Relaxed structures: Fdd2 Ag2O3(010) on F-43m GaSb(110)

4 cells of Ag2O3(010) on 3 of GaSb(110), with [001] along [1-1-2]; the film is strained by +3.3% and +1.0% in the plane and −2.2% along its normal. The learned potential PET-MAD placed the film on the substrate, for up to three pairs of terminations. DFT then relaxed up to 6 Å on each side of the interface, with the rest of the substrate held and the rest of the film rigid, and the same atoms of each slab alone.

The interface (56 Ag, 33 Ga, 84 O and 33 Sb atoms), relaxed in r2SCAN+rVV10:
206
Lattice="4.3202 6.1097 0 -8.6404 6.1097 0 0 0 60.48" pbc="T T F"
Sb -2.166 1.736 7.856
Sb -6.486 7.846 7.856
Sb -2.166 7.846 7.856
Ga -0.007 0.458 8.636
Ga -4.328 6.568 8.636
Ga -0.007 6.568 8.636
Ga -2.155 3.026 10.194
Ga -6.476 9.136 10.194
Ga -2.156 9.136 10.194
Sb -4.317 4.568 10.322
Sb 0.003 4.568 10.322
Sb -4.317 10.677 10.322
Sb -2.157 1.552 12.429
Sb -6.477 7.662 12.429
Sb -2.157 7.662 12.429
Ga 0.003 0.015 12.465
Ga -4.317 6.124 12.465
Ga 0.003 6.124 12.465
Ga -2.16 3.055 14.61
Ga 2.16 3.055 14.61
Sb -4.32 4.582 14.61
Sb 0 4.582 14.61
Ga -2.16 9.165 14.61
Sb -4.32 10.692 14.61
Ga 0 0 16.77
Sb -2.16 1.527 16.77
Ga -4.32 6.11 16.77
Ga 0 6.11 16.77
Sb -6.48 7.637 16.77
Sb -2.16 7.637 16.77
Ga -2.16 3.055 18.931
Ga 2.16 3.055 18.931
Sb -4.32 4.582 18.931
Sb 0 4.582 18.931
Ga -2.16 9.165 18.931
Sb -4.32 10.692 18.931
Ga 0 0 21.091
Sb -2.16 1.527 21.091
Ga -4.32 6.11 21.091
Ga 0 6.11 21.091
Sb -6.48 7.637 21.091
Sb -2.16 7.637 21.091
Ga -2.16 3.055 23.251
Ga 2.16 3.055 23.251
Sb -4.32 4.582 23.251
Sb 0 4.582 23.251
Ga -2.16 9.165 23.251
Sb -4.32 10.692 23.251
Ga -4.306 6.181 25.329
Sb -2.088 7.582 25.415
Sb 2.185 7.567 25.374
Sb -6.483 7.655 25.411
Ga -4.303 12.187 25.374
Ga 0.062 5.968 25.546
Ga -2.201 9.587 27.104
Sb -4.141 4.543 27.373
Ga -2.063 2.881 27.564
Ga -6.277 9.144 27.6
Sb -4.315 10.986 27.699
Sb 0.061 4.468 27.811
Ga -3.702 5.271 29.858
Sb -6.377 7.461 29.9
Sb 1.364 8.009 29.947
Ga -0.512 5.744 30.191
O -2.245 6.322 30.186
O -5.388 5.842 30.367
O -3.564 3.604 30.675
Sb -3.701 9.593 30.659
O -1.427 1.684 31.145
O -5.328 8.557 31.118
O -4.647 11.233 31.061
Ga 0.151 0.723 31.442
O 0.239 5.052 31.639
O -2.852 9.359 32.378
Ag 0.742 3.18 32.571
Ag -4.844 4.305 32.635
Ag -2.544 7.171 32.577
Ag 2.164 5.946 32.684
O -7.855 7.093 33.156
O -2.77 5.141 33.391
Ag -5.65 7.21 33.487
O -0.377 8.146 33.456
O -5.633 9.926 33.591
Ag -2.649 2.437 33.729
Ag -0.621 5.461 33.808
Ag -3.689 10.233 34.018
O -0.68 2.906 34.639
O -6.052 4.32 34.673
O -3.837 7.346 34.736
O 1.451 5.762 34.779
Ag -0.248 0.978 35.106
Ag -3.526 5.422 35.225
Ag -1.31 8.47 35.215
Ag 1.967 3.898 35.294
O -4.12 11.278 35.68
O -3.057 3.579 35.773
O -0.882 6.615 35.755
O -6.275 8.122 35.775
Ag -1.18 3.809 36.406
Ag -6.553 5.337 36.419
Ag 0.99 6.831 36.439
Ag -4.408 8.317 36.429
O -1.355 1.082 36.891
O 0.805 4.137 36.891
O -4.595 5.665 36.891
O -2.435 8.72 36.891
O -1.896 4.9 37.964
O -7.296 6.428 37.964
O 0.264 7.955 37.964
O -5.136 9.482 37.964
Ag 1.519 3.005 38.413
Ag -3.881 4.532 38.413
Ag 3.679 6.06 38.413
Ag -1.721 7.587 38.413
O -0.354 2.783 39.004
O -5.754 4.31 39.004
O 1.806 5.837 39.004
O -3.594 7.365 39.004
Ag -0.769 4.614 39.603
Ag -6.169 6.141 39.603
Ag 1.392 7.669 39.603
Ag -4.009 9.196 39.603
O -3.223 3.546 40.046
O -1.063 6.601 40.046
O -6.463 8.128 40.046
O -4.303 11.183 40.046
O -1.601 1.257 41.115
O 0.56 4.312 41.115
O -4.841 5.839 41.115
O -2.68 8.894 41.115
Ag 0.853 2.322 41.56
Ag -4.547 3.85 41.56
Ag 3.013 5.377 41.56
Ag -2.387 6.905 41.56
O -1.978 5.074 42.165
O -7.378 6.601 42.165
O 0.183 8.128 42.165
O -5.218 9.656 42.165
Ag -2.26 2.241 42.748
Ag -0.1 5.296 42.748
Ag -5.5 6.824 42.748
Ag -3.34 9.879 42.748
O -0.275 2.61 43.197
O -5.675 4.137 43.197
O 1.885 5.665 43.197
O -3.515 7.192 43.197
O -2.976 3.373 44.269
O -0.816 6.428 44.269
O -6.216 7.955 44.269
O -4.056 11.01 44.269
Ag 0.439 1.477 44.718
Ag 2.599 4.532 44.718
Ag -2.801 6.06 44.718
Ag -0.641 9.115 44.718
O -1.434 1.255 45.309
O 0.726 4.31 45.309
O -4.674 5.837 45.309
O -2.514 8.892 45.309
Ag -1.848 3.086 45.908
Ag 0.312 6.141 45.908
Ag -5.089 7.668 45.908
Ag -2.929 10.723 45.908
O -2.143 5.073 46.351
O -7.543 6.601 46.351
O 0.017 8.128 46.351
O -5.383 9.655 46.351
O -0.52 2.784 47.42
O -5.921 4.312 47.42
O 1.64 5.839 47.42
O -3.761 7.367 47.42
Ag -0.211 0.804 47.881
Ag 1.949 3.859 47.881
Ag -3.451 5.386 47.881
Ag -1.291 8.441 47.881
O -3.015 3.559 48.464
O -0.855 6.614 48.464
O -6.255 8.141 48.464
O -4.095 11.196 48.464
Ag -1.147 3.777 49.063
Ag -6.547 5.304 49.063
Ag 1.013 6.831 49.063
Ag -4.387 8.359 49.063
O -1.341 1.069 49.537
O 0.819 4.124 49.537
O -4.582 5.652 49.537
O -2.421 8.706 49.537
O -1.851 4.946 50.545
O -7.252 6.474 50.545
O 0.309 8.001 50.545
O -5.091 9.529 50.545
Ag 1.618 3.036 51.101
Ag -3.782 4.563 51.101
Ag 3.778 6.091 51.101
Ag -1.622 7.618 51.101
O -0.235 2.893 51.864
O -5.635 4.421 51.864
O 1.925 5.948 51.864
O -3.475 7.476 51.864
Ag -0.523 4.826 52.142
Ag -5.924 6.353 52.142
Ag 1.637 7.88 52.142
Ag -3.764 9.408 52.142
O -2.992 3.633 52.637
O -0.832 6.688 52.637
O -6.233 8.216 52.637
O -4.072 11.27 52.637

The strained slab of Fdd2 Ag2O3(010) alone (56 Ag and 84 O atoms), relaxed in r2SCAN+rVV10:
140
Lattice="4.3202 6.1097 0 -8.6404 6.1097 0 0 0 34.56" pbc="T T F"
O -2.938 3.609 6.844
O -0.767 6.679 6.847
O -4.012 11.238 6.84
O -6.169 8.215 6.85
Ag 0.621 1.731 7.346
Ag 2.777 4.765 7.33
Ag -2.62 6.317 7.343
Ag -0.465 9.34 7.333
O -1.29 1.398 7.649
O 0.864 4.45 7.631
O -4.531 5.995 7.642
O -2.378 9.018 7.638
Ag -1.764 3.204 8.356
Ag 0.401 6.256 8.358
Ag -4.999 7.795 8.361
Ag -2.843 10.831 8.354
O -2.043 5.13 8.947
O -7.441 6.649 8.946
O 0.124 8.178 8.956
O -5.277 9.715 8.958
O -0.489 2.802 9.919
O -5.889 4.323 9.918
O 1.672 5.852 9.921
O -3.727 7.385 9.923
Ag -0.145 0.847 10.421
Ag 2.018 3.901 10.426
Ag -3.386 5.431 10.422
Ag -1.223 8.481 10.425
O -2.975 3.604 11.007
O -0.816 6.654 11.012
O -6.216 8.183 11.011
O -4.055 11.24 11.008
Ag -1.107 3.8 11.567
Ag -6.507 5.326 11.567
Ag 1.053 6.852 11.569
Ag -4.348 8.381 11.57
O -1.304 1.087 12.039
O 0.856 4.142 12.039
O -4.544 5.669 12.039
O -2.384 8.724 12.039
O -1.845 4.904 13.112
O -7.246 6.432 13.112
O 0.315 7.959 13.112
O -5.086 9.487 13.112
Ag 1.57 3.009 13.561
Ag -3.83 4.537 13.561
Ag 3.73 6.064 13.561
Ag -1.67 7.591 13.561
O -0.303 2.787 14.152
O -5.703 4.314 14.152
O 1.857 5.842 14.152
O -3.543 7.369 14.152
Ag -0.718 4.618 14.751
Ag -6.118 6.145 14.751
Ag 1.442 7.673 14.751
Ag -3.958 9.2 14.751
O -3.173 3.55 15.194
O -1.012 6.605 15.194
O -6.413 8.132 15.194
O -4.253 11.187 15.194
O -1.55 1.261 16.263
O 0.61 4.316 16.263
O -4.79 5.843 16.263
O -2.63 8.898 16.263
Ag 0.904 2.327 16.708
Ag -4.497 3.854 16.708
Ag 3.064 5.382 16.708
Ag -2.336 6.909 16.708
O -1.927 5.078 17.313
O -7.327 6.605 17.313
O 0.233 8.133 17.313
O -5.167 9.66 17.313
Ag -2.209 2.246 17.896
Ag -0.049 5.301 17.896
Ag -5.449 6.828 17.896
Ag -3.289 9.883 17.896
O -0.224 2.614 18.345
O -5.624 4.142 18.345
O 1.936 5.669 18.345
O -3.464 7.196 18.345
O -2.926 3.377 19.417
O -0.765 6.432 19.417
O -6.166 7.959 19.417
O -4.006 11.014 19.417
Ag 0.49 1.482 19.866
Ag 2.65 4.537 19.866
Ag -2.75 6.064 19.866
Ag -0.59 9.119 19.866
O -1.383 1.259 20.457
O 0.777 4.314 20.457
O -4.623 5.842 20.457
O -2.463 8.896 20.457
Ag -1.798 3.091 21.056
Ag 0.362 6.145 21.056
Ag -5.038 7.673 21.056
Ag -2.878 10.728 21.056
O -2.092 5.077 21.499
O -7.493 6.605 21.499
O 0.068 8.132 21.499
O -5.333 9.66 21.499
O -0.47 2.789 22.568
O -5.87 4.316 22.568
O 1.69 5.843 22.568
O -3.71 7.371 22.568
Ag -0.161 0.808 23.029
Ag 1.999 3.863 23.029
Ag -3.401 5.39 23.029
Ag -1.241 8.445 23.029
O -2.964 3.563 23.612
O -0.804 6.618 23.612
O -6.204 8.146 23.612
O -4.044 11.2 23.612
Ag -1.096 3.781 24.211
Ag -6.496 5.308 24.211
Ag 1.064 6.836 24.211
Ag -4.336 8.363 24.211
O -1.291 1.073 24.685
O 0.87 4.128 24.685
O -4.531 5.656 24.685
O -2.371 8.711 24.685
O -1.801 4.951 25.692
O -7.201 6.478 25.692
O 0.36 8.006 25.692
O -5.041 9.533 25.692
Ag 1.669 3.04 26.249
Ag -3.732 4.567 26.249
Ag 3.829 6.095 26.249
Ag -1.571 7.622 26.249
O -0.184 2.898 27.012
O -5.585 4.425 27.012
O 1.976 5.952 27.012
O -3.424 7.48 27.012
Ag -0.473 4.83 27.29
Ag -5.873 6.357 27.29
Ag 1.687 7.885 27.29
Ag -3.713 9.412 27.29
O -2.942 3.637 27.785
O -0.781 6.692 27.785
O -6.182 8.22 27.785
O -4.022 11.275 27.785
